Relaxed crystal structures

TcOsB4 (P-6m2), relaxed in r2SCAN:
{"group": "P-6m2", "cell": {"a": 2.904, "c": 7.359}, "sites": [["Tc", "1a", 0, 0, 0], ["Os", "1d", "1/3", "2/3", 0.5], ["B", "2g", 0, 0, 0.2991], ["B", "2h", "1/3", "2/3", 0.198]]}

TcMn2Os (P4/mmm), relaxed in r2SCAN:
{"group": "P4/mmm", "cell": {"a": 4.245, "c": 3.016}, "sites": [["Tc", "1a", 0, 0, 0], ["Mn", "2e", 0, 0.5, 0.5], ["Os", "1c", 0.5, 0.5, 0]]}

TcMn2Os (Pmm2), no spin, relaxed in r2SCAN:
{"group": "Pmm2", "cell": {"a": 2.645, "b": 4.162, "c": 4.479}, "sites": [["Mn", "1a", 0, 0, 0], ["Mn", "1b", 0, 0.5, 0.3324], ["Tc", "1c", 0.5, 0, 0.4856], ["Os", "1d", 0.5, 0.5, 0.8469]]}

Cr6TcOs (Pm-3), relaxed in r2SCAN:
{"group": "Pm-3", "cell": {"a": 4.648}, "sites": [["Tc", "1a", 0, 0, 0], ["Os", "1b", 0.5, 0.5, 0.5], ["Cr", "6f", 0.2496, 0, 0.5]]}

TcMn6Os (Amm2), relaxed in r2SCAN:
{"group": "Amm2", "cell": {"a": 4.326, "b": 5.74, "c": 8.905}, "sites": [["Tc", "2a", 0, 0, 0], ["Mn", "2a", 0, 0, 0.4697], ["Mn", "2b", 0.5, 0, 0.7928], ["Mn", "4d", 0, 0.2382, 0.7361], ["Mn", "4e", 0.5, 0.2411, 0.531], ["Os", "2b", 0.5, 0, 0.2703]]}

TcMn6Os (P-6m2), relaxed in PBEsol:
{"group": "P-6m2", "cell": {"a": 5.068, "c": 4.055}, "sites": [["Tc", "1c", "1/3", "2/3", 0], ["Os", "1f", "2/3", "1/3", 0.5], ["Mn", "3j", 0.8373, 0.1627, 0], ["Mn", "3k", 0.1625, 0.8375, 0.5]]}

OsTcTe4 (P21/c), relaxed in r2SCAN:
{"group": "P2_1/c", "cell": {"a": 6.513, "b": 6.501, "c": 6.505, "beta": 90.61}, "sites": [["Tc", "2a", 0, 0, 0], ["Os", "2d", 0.5, 0, 0.5], ["Te", "4e", 0.3755, 0.3723, 0.3697], ["Te", "4e", 0.8698, 0.1267, 0.6236]]}

TcOs2Sb6 (Pnnm), relaxed in r2SCAN:
{"group": "Pnnm", "cell": {"a": 6.021, "b": 6.789, "c": 9.646}, "sites": [["Tc", "2a", 0, 0, 0], ["Os", "4e", 0, 0, 0.332], ["Sb", "4g", 0.184, 0.3634, 0], ["Sb", "8h", 0.1803, 0.3586, 0.334]]}

TcOsSb4 (P2/m), relaxed in r2SCAN:
{"group": "P2/m", "cell": {"a": 6.793, "b": 3.234, "c": 6.026, "beta": 89.74}, "sites": [["Tc", "1a", 0, 0, 0], ["Os", "1h", 0.5, 0.5, 0.5], ["Sb", "2m", 0.3615, 0, 0.1853], ["Sb", "2n", 0.1424, 0.5, 0.6831]]}

TcMnOs6 (P-6m2), relaxed in r2SCAN:
{"group": "P-6m2", "cell": {"a": 5.447, "c": 4.295}, "sites": [["Tc", "1c", "1/3", "2/3", 0], ["Mn", "1f", "2/3", "1/3", 0.5], ["Os", "3j", 0.8295, 0.1705, 0], ["Os", "3k", 0.1658, 0.8342, 0.5]]}

TcMn4Os3 (P-6m2), relaxed in r2SCAN:
{"group": "P-6m2", "cell": {"a": 5.438, "c": 4.273}, "sites": [["Tc", "1c", "1/3", "2/3", 0], ["Mn", "1f", "2/3", "1/3", 0.5], ["Os", "3j", 0.8327, 0.1673, 0], ["Mn", "3k", 0.1654, 0.8346, 0.5]]}

Tc3Mn4Os (Pm), relaxed in r2SCAN:
{"group": "Pm", "cell": {"a": 5.487, "b": 4.395, "c": 4.592, "beta": 89.87}, "sites": [["Mn", "1a", 0, 0, 0], ["Mn", "1a", 0.2546, 0, 0.5001], ["Tc", "1a", 0.502, 0, -0.0142], ["Os", "1a", 0.7575, 0, 0.4922], ["Mn", "1b", 0.5103, 0.5, 0.3624], ["Mn", "1b", 0.7569, 0.5, 0.8538], ["Tc", "1b", 0.0062, 0.5, 0.3699], ["Tc", "1b", 0.2577, 0.5, 0.8795]]}

TcMn4Os5 (P4/mmm), relaxed in r2SCAN:
{"group": "P4/mmm", "cell": {"a": 2.702, "c": 18.582}, "sites": [["Tc", "1a", 0, 0, 0], ["Os", "2h", 0.5, 0.5, 0.1017], ["Mn", "2g", 0, 0, 0.2028], ["Os", "2h", 0.5, 0.5, 0.301], ["Mn", "2g", 0, 0, 0.4006], ["Os", "1d", 0.5, 0.5, 0.5]]}

TcMn4Os5 (P4/mmm), relaxed in PBEsol:
{"group": "P4/mmm", "cell": {"a": 2.653, "c": 18.313}, "sites": [["Tc", "1a", 0, 0, 0], ["Os", "2h", 0.5, 0.5, 0.1061], ["Mn", "2g", 0, 0, 0.2048], ["Os", "2h", 0.5, 0.5, 0.3029], ["Mn", "2g", 0, 0, 0.4016], ["Os", "1d", 0.5, 0.5, 0.5]]}
